Relaxed point defects in AgAu2O15Sc6Ga3 (Cmc21)

Each is one defect in a periodic cell, named by the atoms that it adds and removes. Nearby atoms may have rearranged, and its site needn't be the most stable one. Unless it was free, the lattice is the bulk crystal's, which may come from another functional.

O in place of one Ag atom (Ag5Au12Ga18O91Sc36, charge +1, atomic moments summing to 1.8 μB), loosely relaxed in r2SCAN:
162
Lattice="-9.7895 0 0 -4.8947 -8.4784 0 0 0 23.925" pbc="T T T"
Au -6.576 -5.682 -0.001
Ag -9.78 -5.547 0.01
Au -11.443 -2.891 0.007
Au -8.139 -2.885 0.007
Ag -4.889 -2.717 0.006
Au -3.3 -0.01 0.001
O -6.528 -5.692 2.015
O -3.343 -5.707 1.993
O -11.408 -2.894 2.02
O -8.245 -2.889 2.018
O -6.494 -0.055 2.007
O -3.361 -0.044 2.017
O -4.93 -8.438 2.098
O -9.825 -5.61 2.087
O -4.926 -2.786 2.082
Sc -11.443 -6.613 2.949
Sc -8.236 -0.939 2.901
Sc -1.621 -0.937 2.907
Sc -8.206 -6.608 2.962
Sc -6.545 -3.78 2.969
Sc -3.314 -3.784 2.97
Sc -4.93 -6.675 3.152
Sc -9.825 -3.808 3.233
Sc -4.926 -0.984 3.236
O -12.982 -7.594 4.032
O -6.665 -7.596 4.036
O -9.83 -7.48 4.044
O -11.55 -4.782 4.043
O -8.104 -4.772 4.047
O -4.929 -4.665 4.031
O -6.655 -1.942 4.035
O -3.201 -1.946 4.036
O -9.825 -1.842 4.035
O -4.93 -6.637 5.764
O -9.828 -3.809 5.762
O -4.928 -0.979 5.754
Ga -13.082 -7.563 5.975
Ga -9.824 -7.573 5.991
Ga -6.567 -7.561 5.979
Ga -4.93 -4.753 5.971
Ga -11.463 -4.739 5.991
Ga -8.188 -4.736 5.993
Ga -9.824 -1.92 5.979
Ga -6.57 -1.909 5.976
Ga -3.287 -1.91 5.978
O -11.448 -6.621 6.143
O -8.202 -6.619 6.132
O -6.555 -3.795 6.122
O -3.305 -3.795 6.12
O -8.202 -0.966 6.124
O -1.657 -0.966 6.13
O -9.817 -7.674 7.941
O -13.151 -7.512 7.935
O -6.491 -7.508 7.936
O -4.924 -4.844 7.931
O -11.383 -4.68 7.941
O -8.256 -4.682 7.943
O -9.818 -2.023 7.934
O -6.487 -1.856 7.931
O -3.363 -1.859 7.933
Sc -11.435 -6.613 8.824
Sc -8.199 -6.613 8.833
Sc -6.537 -3.785 8.827
Sc -3.307 -3.786 8.828
Sc -8.201 -0.959 8.823
Sc -1.643 -0.96 8.821
Sc -4.922 -6.637 9.08
Sc -9.817 -3.809 9.094
Sc -4.922 -0.985 9.088
O -11.504 -8.476 9.947
O -8.129 -8.475 9.948
O -9.821 -5.743 9.887
O -13.027 -5.648 9.946
O -6.605 -5.648 9.949
O -4.926 -2.916 9.887
O -8.129 -2.818 9.947
O -1.715 -2.819 9.948
O -9.82 -0.091 9.882
Au -11.421 -8.453 11.969
Au -8.153 -8.451 11.971
Ag -9.803 -5.773 11.967
Au -6.52 -5.624 11.971
Au -3.265 -5.623 11.969
Ag -4.904 -2.943 11.971
Au -8.153 -2.793 11.97
Au -1.633 -2.793 11.969
Ag -9.799 -0.116 11.963
O -11.332 -8.436 14.006
O -8.19 -8.432 14.008
O -6.433 -5.602 14.008
O -3.298 -5.6 14.007
O -11.336 -2.774 14.006
O -8.186 -2.772 14.007
O -9.768 -5.711 14.059
O -4.869 -2.884 14.066
O -9.766 -0.057 14.057
Sc -13.039 -7.53 14.89
Sc -6.488 -7.529 14.906
Sc -11.385 -4.698 14.903
Sc -8.144 -4.7 14.894
Sc -6.486 -1.878 14.917
Sc -3.248 -1.876 14.91
Sc -9.763 -7.509 15.198
Sc -4.867 -4.679 15.211
Sc -9.764 -1.85 15.2
O -4.861 -6.676 16.026
O -11.502 -6.534 16.011
O -8.028 -6.527 16.009
O -9.761 -3.838 16.01
O -6.602 -3.708 16.026
O -3.134 -3.7 16.029
O -4.862 -1.023 16.03
O -8.03 -0.871 16.026
O -1.702 -0.877 16.025
O -9.757 -7.507 17.699
O -4.862 -4.684 17.724
O -9.758 -1.854 17.719
Ga -11.386 -6.566 17.93
Ga -8.132 -6.565 17.934
Ga -9.76 -3.736 17.942
Ga -4.866 -6.568 17.955
Ga -6.504 -3.75 17.961
Ga -3.224 -3.743 17.962
Ga -8.123 -0.924 17.958
Ga -4.857 -0.912 17.962
Ga -1.591 -0.912 17.965
O -6.501 -7.51 18.131
O -11.377 -4.686 18.119
O -8.142 -4.686 18.122
O -6.492 -1.862 18.142
O -13.018 -7.514 18.166
O -3.215 -1.853 18.159
O -11.282 -6.623 19.885
O -8.227 -6.622 19.893
O -4.874 -6.484 19.915
O -6.417 -3.813 19.906
O -3.311 -3.81 19.908
O -9.761 -3.616 19.909
O -8.24 -0.977 19.923
O -1.468 -0.944 19.949
O -4.859 -0.796 19.907
Sc -12.972 -7.497 20.681
Sc -6.556 -7.476 20.741
Sc -11.381 -4.698 20.799
Sc -8.143 -4.694 20.798
Sc -6.475 -1.872 20.784
Sc -3.241 -1.865 20.784
Sc -9.763 -7.503 21.103
Sc -4.866 -4.678 21.084
Sc -9.751 -1.917 21.081
O -9.76 -5.556 21.847
O -4.856 -2.732 21.843
O -12.961 -5.696 21.87
O -6.571 -5.672 21.893
O -8.061 -2.842 21.906
O -1.664 -2.847 21.905
O -6.57 -0.013 21.88
O -3.168 0 21.898
O -4.857 -8.329 21.971
O -14.387 -8.011 23.305
Au -13.072 -5.744 23.898
Au -6.504 -0.068 23.912

O in place of one Ag atom (Ag5Au12Ga18O91Sc36, charge -1), loosely relaxed in r2SCAN:
162
Lattice="-9.7895 0 0 -4.8947 -8.4784 0 0 0 23.925" pbc="T T T"
Au -11.43 -8.466 -0.001
Au -6.535 -5.649 0.007
Au -8.131 -2.904 0.017
Au -1.703 -2.912 0.004
Ag -4.867 -2.727 0.015
Au -3.314 -0.024 0.013
O -6.482 -5.672 2.037
O -3.311 -5.674 2.021
O -11.369 -2.868 2.037
O -8.212 -2.868 2.046
O -6.463 -0.023 2.032
O -3.334 -0.025 2.043
O -4.894 -8.402 2.129
O -9.788 -5.583 2.093
O -4.896 -2.753 2.105
Sc -11.412 -6.584 2.935
Sc -8.169 -6.585 2.948
Sc -8.201 -0.911 2.894
Sc -1.588 -0.913 2.894
Sc -6.513 -3.754 2.962
Sc -3.276 -3.757 2.954
Sc -4.893 -6.646 3.159
Sc -9.791 -3.78 3.223
Sc -4.896 -0.955 3.24
O -12.94 -7.568 4.049
O -4.892 -4.626 4.047
O -9.792 -1.815 4.047
O -6.639 -7.573 4.052
O -9.795 -7.443 4.056
O -11.516 -4.756 4.058
O -8.068 -4.753 4.058
O -6.627 -1.917 4.052
O -3.165 -1.922 4.051
O -4.896 -6.606 5.77
O -9.79 -3.779 5.775
O -4.896 -0.946 5.764
Ga -13.049 -7.534 5.977
Ga -9.79 -7.539 5.988
Ga -6.532 -7.534 5.98
Ga -11.425 -4.709 5.992
Ga -8.153 -4.708 5.994
Ga -4.895 -4.719 5.971
Ga -9.789 -1.89 5.977
Ga -6.534 -1.882 5.982
Ga -3.257 -1.882 5.979
O -6.522 -3.766 6.136
O -3.268 -3.766 6.148
O -8.167 -0.938 6.146
O -1.624 -0.939 6.149
O -11.416 -6.591 6.163
O -8.166 -6.59 6.155
O -9.788 -7.653 7.94
O -13.128 -7.485 7.935
O -6.455 -7.481 7.935
O -4.899 -4.821 7.931
O -11.347 -4.653 7.942
O -8.229 -4.654 7.944
O -9.788 -2 7.934
O -6.452 -1.832 7.935
O -3.341 -1.829 7.934
Sc -11.406 -6.59 8.815
Sc -8.17 -6.588 8.824
Sc -6.509 -3.762 8.829
Sc -3.279 -3.761 8.815
Sc -8.171 -0.936 8.819
Sc -1.616 -0.937 8.814
Sc -4.893 -6.611 9.092
Sc -9.787 -3.783 9.102
Sc -4.892 -0.959 9.101
O -11.48 -8.449 9.937
O -8.097 -8.448 9.937
O -9.793 -5.723 9.879
O -12.995 -5.621 9.928
O -6.582 -5.624 9.938
O -4.895 -2.896 9.884
O -8.098 -2.792 9.94
O -1.691 -2.794 9.932
O -9.793 -0.07 9.877
Au -11.42 -8.463 11.968
Au -8.136 -8.444 11.967
Ag -9.82 -5.762 11.961
Au -6.519 -5.64 11.969
Au -3.246 -5.621 11.957
Ag -4.926 -2.93 11.972
Au -8.133 -2.791 11.971
Au -1.627 -2.805 11.96
Ag -9.827 -0.105 11.965
O -11.356 -8.474 14.003
O -8.179 -8.416 14.003
O -9.815 -5.7 14.047
O -6.461 -5.647 14.002
O -3.295 -5.591 13.99
O -11.355 -2.809 13.993
O -8.183 -2.759 14.007
O -4.928 -2.872 14.063
O -0.034 -0.047 14.055
Sc -13.067 -7.537 14.855
Sc -8.168 -4.706 14.859
Sc -3.273 -1.88 14.866
Sc -6.511 -7.538 15.019
Sc -11.406 -4.704 14.967
Sc -6.514 -1.883 15.027
Sc -9.785 -7.513 15.17
Sc -4.895 -4.689 15.176
Sc -9.791 -1.857 15.182
O -4.836 -6.653 16.002
O -11.52 -6.581 15.991
O -8.104 -6.503 16
O -9.75 -3.826 16.008
O -6.631 -3.777 16.004
O -3.194 -3.692 15.998
O -4.836 -0.995 16.002
O -1.73 -0.947 16.011
O -8.11 -0.849 16.01
O -9.783 -7.524 17.722
O -4.895 -4.7 17.72
O -9.791 -1.86 17.748
O -6.52 -7.531 17.909
Ga -11.418 -6.584 17.924
Ga -8.15 -6.587 17.948
Ga -3.257 -3.762 17.943
O -6.523 -1.878 17.897
Ga -4.899 -6.584 17.957
O -11.412 -4.703 17.969
Ga -6.529 -3.761 17.956
Ga -9.793 -3.747 17.962
Ga -8.151 -0.936 17.971
Ga -4.896 -0.933 17.959
Ga -1.634 -0.929 17.98
O -13.053 -7.525 18.149
O -8.166 -4.702 18.147
O -3.26 -1.876 18.138
O -8.176 -6.674 19.884
O -11.311 -6.597 19.862
O -4.954 -6.507 19.896
O -6.433 -3.75 19.881
O -3.318 -3.845 19.87
O -9.827 -3.637 19.904
O -8.183 -1.016 19.909
O -4.948 -0.854 19.887
O -1.546 -0.913 19.931
Sc -13.005 -7.504 20.689
Sc -8.173 -4.686 20.728
Sc -3.275 -1.896 20.76
Sc -11.399 -4.695 20.872
Sc -6.516 -1.885 20.943
Sc -9.788 -7.512 21.03
Sc -6.556 -7.513 20.961
Sc -4.887 -4.696 21.04
Sc -9.797 -1.83 21.142
O -9.749 -5.59 21.821
O -4.86 -2.771 21.847
O -11.478 -8.45 21.886
O -4.791 -8.204 21.866
O -12.998 -5.685 21.866
O -6.599 -5.619 21.896
O -8.092 -2.902 21.901
O -1.76 -2.893 21.887
O -3.264 -0.041 21.9
O -10.055 -0.787 22.861
Au -13.063 -5.695 23.907
Ag -9.762 -5.548 23.922

O in place of one Ag atom (Ag5Au12Ga18O91Sc36, charge -3), relaxed in r2SCAN:
162
Lattice="-9.7895 0 0 -4.8947 -8.4784 0 0 0 23.925" pbc="T T T"
Ag -9.696 -5.529 0.003
Au -3.327 -0.031 -0.002
Au -7.931 -2.965 0.056
Au -1.891 -2.925 0.059
O -6.462 -0.03 2.042
O -3.333 -0.031 2.047
O -6.471 -5.706 2.055
O -3.319 -5.706 2.052
O -9.784 -5.582 2.111
O -11.372 -2.886 2.106
O -8.206 -2.882 2.104
O -4.898 -2.734 2.147
O -4.894 -8.393 2.158
Sc -11.415 -6.593 2.93
Sc -8.162 -6.594 2.942
Sc -6.515 -3.761 2.914
Sc -3.275 -3.761 2.909
Sc -8.198 -0.922 2.878
Sc -1.59 -0.923 2.879
Sc -4.893 -6.646 3.184
Sc -9.789 -3.782 3.238
Sc -4.896 -0.968 3.244
O -12.927 -7.586 4.078
O -6.65 -7.59 4.08
O -9.792 -7.439 4.077
O -11.521 -4.776 4.08
O -8.057 -4.773 4.082
O -4.895 -4.624 4.067
O -6.633 -1.919 4.079
O -3.159 -1.918 4.076
O -9.791 -1.803 4.072
O -4.897 -6.613 5.786
O -9.791 -3.78 5.786
O -4.897 -0.948 5.786
Ga -13.048 -7.54 5.989
Ga -9.791 -7.541 5.994
Ga -6.534 -7.54 5.992
Ga -11.429 -4.713 5.994
Ga -8.153 -4.712 5.996
Ga -4.895 -4.72 5.97
Ga -9.791 -1.89 5.988
Ga -6.537 -1.884 5.987
Ga -3.256 -1.885 5.985
O -11.416 -6.595 6.209
O -8.167 -6.595 6.203
O -6.523 -3.769 6.196
O -3.27 -3.768 6.193
O -8.17 -0.942 6.199
O -1.624 -0.943 6.203
O -4.893 -4.836 7.941
O -6.443 -1.825 7.948
O -3.348 -1.827 7.949
O -9.787 -7.662 7.954
O -13.136 -7.481 7.952
O -6.445 -7.478 7.951
O -8.242 -4.653 7.954
O -11.337 -4.65 7.951
O -9.788 -2.012 7.951
Sc -11.406 -6.59 8.814
Sc -8.169 -6.589 8.821
Sc -6.508 -3.765 8.81
Sc -3.276 -3.764 8.815
Sc -8.17 -0.938 8.82
Sc -1.615 -0.939 8.814
Sc -4.892 -6.61 9.123
Sc -9.787 -3.783 9.132
Sc -4.892 -0.959 9.127
O -11.484 -8.446 9.941
O -8.092 -8.446 9.94
O -9.793 -5.73 9.888
O -12.988 -5.617 9.938
O -6.586 -5.619 9.939
O -4.898 -2.905 9.885
O -8.09 -2.793 9.939
O -1.696 -2.792 9.941
O -9.793 -0.077 9.888
Au -11.424 -8.474 11.975
Au -8.116 -8.419 11.973
Ag -9.871 -5.74 11.976
Au -6.524 -5.65 11.974
Au -13.014 -5.593 11.973
Ag -4.973 -2.917 11.975
Au -11.417 -2.821 11.975
Au -8.119 -2.762 11.974
Ag -0.079 -0.09 11.977
O -8.151 -8.374 13.998
O -6.466 -5.673 13.998
O -3.255 -5.554 13.998
O -11.35 -2.844 13.999
O -8.156 -2.718 13.998
O -6.464 -0.019 14
O -9.867 -5.663 14.056
O -4.971 -2.837 14.054
O -0.08 -0.02 14.057
Sc -13.074 -7.528 14.806
Sc -8.18 -4.686 14.804
Sc -3.273 -1.866 14.8
Sc -9.794 -7.494 15.133
Sc -4.899 -4.671 15.124
Sc -6.519 -7.534 15.179
Sc -11.399 -4.691 15.178
Sc -6.524 -1.863 15.175
Sc -9.794 -1.844 15.16
O -11.535 -6.643 15.988
O -4.792 -6.616 15.973
O -8.155 -6.453 15.984
O -9.678 -3.777 16.002
O -6.645 -3.814 15.975
O -3.252 -3.63 15.97
O -4.786 -0.955 15.978
O -1.743 -0.997 16.005
O -8.16 -0.806 16.002
O -9.786 -7.499 17.713
O -6.522 -7.519 17.697
O -11.402 -4.683 17.698
O -4.892 -4.674 17.661
O -6.518 -1.856 17.689
O -9.788 -1.846 17.745
Ga -11.425 -6.574 17.948
Ga -8.155 -6.564 17.946
Ga -4.892 -6.557 17.925
Ga -6.525 -3.746 17.924
Ga -3.261 -3.745 17.919
Ga -4.889 -0.904 17.934
Ga -9.794 -3.714 18.012
Ga -8.159 -0.93 18.006
Ga -1.622 -0.919 18.01
O -3.267 -1.862 18.149
O -13.059 -7.517 18.153
O -8.169 -4.677 18.16
O -8.149 -6.677 19.844
O -11.315 -6.509 19.841
O -5.008 -6.446 19.802
O -3.264 -3.89 19.802
O -6.405 -3.697 19.806
O -4.984 -0.827 19.834
O -9.877 -3.666 19.92
O -8.11 -1.035 19.9
O -1.576 -0.864 19.907
Sc -13.107 -7.532 20.709
Sc -8.159 -4.66 20.684
Sc -3.26 -1.879 20.676
Sc -9.78 -7.484 20.969
Sc -6.481 -7.517 21.004
Sc -11.41 -4.68 20.972
Sc -4.89 -4.669 20.97
Sc -6.506 -1.861 20.971
Sc -9.785 -1.795 21.498
O -4.816 -8.217 21.769
O -9.717 -5.592 21.831
O -4.83 -2.769 21.777
O -11.452 -8.406 21.888
O -13.051 -5.684 21.864
O -6.57 -5.586 21.872
O -7.938 -2.991 21.89
O -1.918 -2.871 21.887
O -3.281 -0.031 21.89
O -9.792 -1.796 23.384
Au -11.403 -8.446 23.921
Au -3.286 -5.667 23.911
Au -6.524 -5.607 23.917
Ag -4.861 -2.818 23.913

O in place of one Ag atom (Ag5Au12Ga18O91Sc36, charge -2, atomic moments summing to 0.9 μB), relaxed in r2SCAN:
162
Lattice="-9.7895 0 0 -4.8947 -8.4784 0 0 0 23.925" pbc="T T T"
Au -6.523 -5.597 0
Au -7.917 -2.97 0.019
Au -1.915 -2.93 0.019
O -6.474 -5.681 2.043
O -3.316 -5.68 2.043
O -6.462 -0.022 2.035
O -3.332 -0.024 2.037
O -4.894 -8.393 2.139
O -9.784 -5.582 2.094
O -11.399 -2.882 2.065
O -8.181 -2.879 2.064
O -4.896 -2.744 2.135
Sc -11.412 -6.586 2.935
Sc -8.164 -6.588 2.946
Sc -8.197 -0.916 2.879
Sc -1.591 -0.918 2.879
Sc -6.509 -3.755 2.96
Sc -3.28 -3.756 2.96
Sc -4.894 -6.647 3.179
Sc -9.79 -3.778 3.211
Sc -4.895 -0.957 3.242
O -9.791 -1.814 4.047
O -12.934 -7.577 4.062
O -6.643 -7.581 4.063
O -9.791 -7.437 4.065
O -11.51 -4.765 4.068
O -8.068 -4.761 4.07
O -4.896 -4.629 4.069
O -6.629 -1.912 4.068
O -3.163 -1.911 4.067
O -4.897 -6.611 5.778
O -9.791 -3.776 5.781
O -4.897 -0.945 5.773
Ga -13.049 -7.538 5.988
Ga -9.791 -7.538 5.994
Ga -6.533 -7.538 5.99
Ga -11.426 -4.71 5.997
Ga -8.155 -4.71 5.997
Ga -4.896 -4.721 5.986
Ga -9.791 -1.89 5.98
Ga -6.537 -1.88 5.989
Ga -3.256 -1.881 5.989
O -11.417 -6.593 6.181
O -8.166 -6.592 6.173
O -6.524 -3.767 6.166
O -3.269 -3.766 6.161
O -8.172 -0.94 6.166
O -1.623 -0.941 6.17
O -9.787 -7.654 7.948
O -13.131 -7.482 7.947
O -6.45 -7.479 7.946
O -4.893 -4.826 7.942
O -11.344 -4.65 7.949
O -8.236 -4.654 7.95
O -9.788 -2.003 7.943
O -6.449 -1.825 7.942
O -3.342 -1.828 7.944
Sc -11.406 -6.588 8.825
Sc -8.168 -6.588 8.833
Sc -6.51 -3.762 8.825
Sc -3.275 -3.761 8.832
Sc -8.171 -0.935 8.829
Sc -1.614 -0.936 8.824
Sc -4.892 -6.609 9.116
Sc -9.787 -3.781 9.121
Sc -4.892 -0.956 9.119
O -11.481 -8.446 9.941
O -8.095 -8.446 9.94
O -9.793 -5.723 9.887
O -12.991 -5.618 9.939
O -6.583 -5.619 9.941
O -4.898 -2.897 9.886
O -8.094 -2.792 9.941
O -1.691 -2.791 9.942
O -9.792 -0.071 9.888
Au -11.424 -8.469 11.975
Au -8.119 -8.415 11.974
Ag -9.872 -5.736 11.976
Au -6.525 -5.645 11.976
Au -3.228 -5.591 11.974
Ag -4.971 -2.911 11.976
Au -8.123 -2.76 11.975
Au -1.627 -2.816 11.977
Ag -0.078 -0.085 11.979
O -8.15 -8.375 14
O -6.467 -5.673 14.001
O -3.254 -5.556 14.001
O -11.352 -2.844 14.003
O -8.155 -2.721 14.002
O -6.466 -0.019 14.001
O -9.865 -5.662 14.059
O -4.969 -2.836 14.058
O -0.077 -0.018 14.061
Sc -13.072 -7.526 14.812
Sc -8.178 -4.688 14.807
Sc -3.273 -1.865 14.802
Sc -9.794 -7.493 15.12
Sc -4.898 -4.673 15.115
Sc -9.794 -1.845 15.15
Sc -6.517 -7.531 15.169
Sc -11.4 -4.691 15.167
Sc -6.523 -1.864 15.162
O -11.531 -6.64 15.997
O -4.793 -6.615 15.984
O -8.155 -6.457 15.994
O -9.681 -3.779 16.01
O -6.641 -3.814 15.985
O -3.253 -3.632 15.98
O -4.789 -0.953 15.985
O -1.743 -0.995 16.012
O -8.158 -0.809 16.007
O -9.787 -7.498 17.745
O -6.519 -7.52 17.726
O -11.402 -4.683 17.729
O -4.892 -4.679 17.698
O -6.519 -1.858 17.721
O -9.788 -1.849 17.759
Ga -8.153 -6.567 17.947
Ga -4.89 -6.561 17.935
Ga -6.525 -3.749 17.926
Ga -3.261 -3.745 17.92
Ga -4.89 -0.903 17.928
Ga -11.427 -6.574 17.951
Ga -9.792 -3.717 18
Ga -8.16 -0.929 17.997
Ga -1.621 -0.921 18
O -13.059 -7.521 18.176
O -8.169 -4.679 18.187
O -3.267 -1.861 18.175
O -5 -6.467 19.835
O -3.263 -3.885 19.82
O -6.409 -3.702 19.825
O -4.985 -0.829 19.84
O -8.139 -6.68 19.859
O -11.327 -6.512 19.858
O -9.872 -3.649 19.93
O -8.137 -1.044 19.912
O -1.555 -0.881 19.916
Sc -13.108 -7.542 20.728
Sc -8.156 -4.675 20.675
Sc -3.271 -1.873 20.658
Sc -9.78 -7.483 20.97
Sc -6.478 -7.53 21.017
Sc -11.411 -4.689 20.965
Sc -4.889 -4.668 20.977
Sc -6.498 -1.855 20.959
Sc -9.786 -1.819 21.394
O -4.819 -8.287 21.806
O -9.717 -5.587 21.832
O -4.83 -2.765 21.796
O -11.453 -8.41 21.892
O -13.05 -5.682 21.887
O -6.57 -5.589 21.89
O -7.963 -2.963 21.885
O -1.89 -2.843 21.879
O -3.279 -0.036 21.89
O -9.801 -1.996 23.417
Au -11.393 -8.437 23.921
Au -3.28 -5.653 23.923
Ag -9.697 -5.579 23.923
Ag -4.876 -2.748 23.921
Au -3.327 -0.022 23.92

O in place of one Sc atom (Ag6Au12Ga18O91Sc35, charge -1), loosely relaxed in r2SCAN:
162
Lattice="-9.7895 0 0 -4.8947 -8.4784 0 0 0 23.925" pbc="T T T"
Ag -9.828 -5.533 0.014
Au -11.381 -2.863 0.008
Ag -4.887 -2.711 0.019
Au -6.528 -0.028 0.005
Au -8.168 -2.886 0.051
O -6.811 -5.381 1.787
O -9.697 -0.353 1.822
O -12.853 -5.528 1.891
O -11.342 -2.861 2.023
O -6.452 -0.032 2.013
O -3.357 -0.049 2
O -9.786 -5.565 2.098
O -8.194 -2.86 2.065
O -4.887 -2.733 2.083
Sc -8.143 -6.563 2.893
Sc -1.573 -0.916 2.865
Sc -11.471 -6.58 2.983
Sc -6.457 -3.783 3.035
Sc -3.303 -3.813 2.988
Sc -8.162 -0.881 3.023
O -6.076 -7.236 3.213
Sc -9.774 -3.784 3.24
Sc -4.876 -0.955 3.274
O -12.749 -7.684 4.134
O -9.762 -7.426 4.06
O -8.041 -4.785 4.094
O -11.509 -4.746 4.098
O -4.87 -4.401 4.144
O -6.62 -1.932 4.087
O -3.124 -1.916 4.06
O -9.805 -1.764 4.087
O -6.909 -7.784 4.266
O -9.766 -3.765 5.781
O -4.879 -0.946 5.765
O -4.899 -6.607 5.862
Ga -13.044 -7.521 5.961
Ga -9.769 -7.531 5.98
Ga -11.402 -4.697 6.014
Ga -8.142 -4.712 6.016
Ga -4.878 -4.723 5.97
Ga -9.784 -1.883 6.009
Ga -6.523 -1.881 6.002
Ga -3.234 -1.875 5.983
Ga -6.48 -7.512 6.157
O -8.137 -6.591 6.247
O -6.526 -3.764 6.25
O -8.164 -0.949 6.25
O -11.386 -6.574 6.254
O -3.237 -3.753 6.262
O -1.608 -0.928 6.263
O -9.76 -7.669 7.961
O -13.121 -7.472 7.957
O -6.439 -7.479 8.05
O -4.879 -4.835 7.959
O -8.242 -4.655 7.982
O -11.301 -4.635 7.972
O -9.785 -2.022 7.978
O -6.414 -1.813 7.959
O -3.335 -1.805 7.967
Sc -11.386 -6.589 8.769
Sc -8.172 -6.582 8.85
Sc -6.489 -3.76 8.786
Sc -3.263 -3.755 8.77
Sc -1.601 -0.951 8.846
Sc -8.155 -0.93 8.779
Sc -4.856 -6.601 9.141
Sc -9.77 -3.784 9.149
Sc -4.879 -0.96 9.129
O -11.474 -8.438 9.948
O -9.788 -5.736 9.909
O -12.957 -5.607 9.946
O -4.878 -2.907 9.89
O -9.757 -0.079 9.901
O -8.086 -8.449 9.98
O -6.567 -5.602 9.962
O -8.065 -2.783 9.953
O -1.691 -2.796 9.968
Au -11.43 -8.445 11.962
Au -8.148 -8.447 11.986
Ag -9.82 -5.785 11.97
Au -6.522 -5.61 11.97
Au -3.242 -5.614 11.959
Ag -4.905 -2.944 11.961
Au -8.133 -2.784 11.965
Au -1.64 -2.796 11.977
Ag -9.791 -0.124 11.962
O -11.364 -8.455 14.002
O -8.221 -8.442 14.016
O -6.467 -5.625 14.004
O -3.325 -5.615 13.998
O -11.366 -2.796 14.012
O -8.214 -2.786 14.005
O -9.804 -0.071 14.046
O -9.804 -5.728 14.057
O -4.909 -2.896 14.057
Sc -13.07 -7.547 14.865
Sc -6.523 -7.546 14.893
Sc -11.419 -4.719 14.901
Sc -8.175 -4.717 14.869
Sc -6.521 -1.892 14.926
Sc -3.286 -1.893 14.894
Sc -9.798 -7.528 15.192
Sc -4.902 -4.696 15.183
Sc -9.796 -1.869 15.182
O -4.892 -6.687 15.997
O -11.535 -6.56 16.001
O -8.065 -6.541 16.001
O -9.783 -3.859 15.998
O -6.638 -3.748 15.998
O -3.173 -3.726 15.998
O -4.888 -1.024 15.995
O -8.083 -0.879 15.993
O -1.729 -0.897 15.997
O -9.794 -7.535 17.687
O -4.897 -4.697 17.695
O -9.792 -1.876 17.696
Ga -11.426 -6.595 17.93
Ga -8.16 -6.596 17.925
Ga -4.897 -6.589 17.916
Ga -9.794 -3.764 17.925
Ga -6.533 -3.761 17.936
Ga -3.261 -3.764 17.935
Ga -8.151 -0.947 17.93
Ga -4.9 -0.94 17.947
Ga -1.643 -0.946 17.927
O -6.521 -1.882 17.991
O -13.058 -7.542 18.117
O -6.525 -7.54 18.086
O -11.42 -4.712 18.062
O -8.164 -4.711 18.115
O -3.275 -1.882 18.057
O -4.904 -6.469 19.847
O -8.259 -6.66 19.862
O -11.329 -6.639 19.869
O -6.456 -3.772 19.875
O -3.335 -3.803 19.875
O -9.81 -3.649 19.867
O -8.208 -1.032 19.871
O -1.575 -1.01 19.868
O -4.918 -0.846 19.891
Sc -13.067 -7.537 20.712
Sc -6.524 -7.54 20.734
Sc -8.186 -4.713 20.727
Sc -11.415 -4.715 20.797
Sc -3.284 -1.885 20.806
Sc -6.522 -1.887 20.865
Sc -4.896 -4.692 21.023
Sc -9.798 -1.876 21.024
Sc -9.797 -7.515 21.061
O -4.892 -8.398 21.756
O -13.014 -5.697 21.821
O -6.596 -5.68 21.783
O -9.786 -5.577 21.826
O -8.129 -2.87 21.917
O -1.686 -2.853 21.89
O -4.888 -2.766 21.85
O -6.604 -0.009 21.887
O -3.202 -0.016 21.876
Au -6.712 -5.479 23.784
Ag -9.639 -0.167 23.786
Au -12.953 -5.606 23.855
Au -3.282 -0.017 23.913
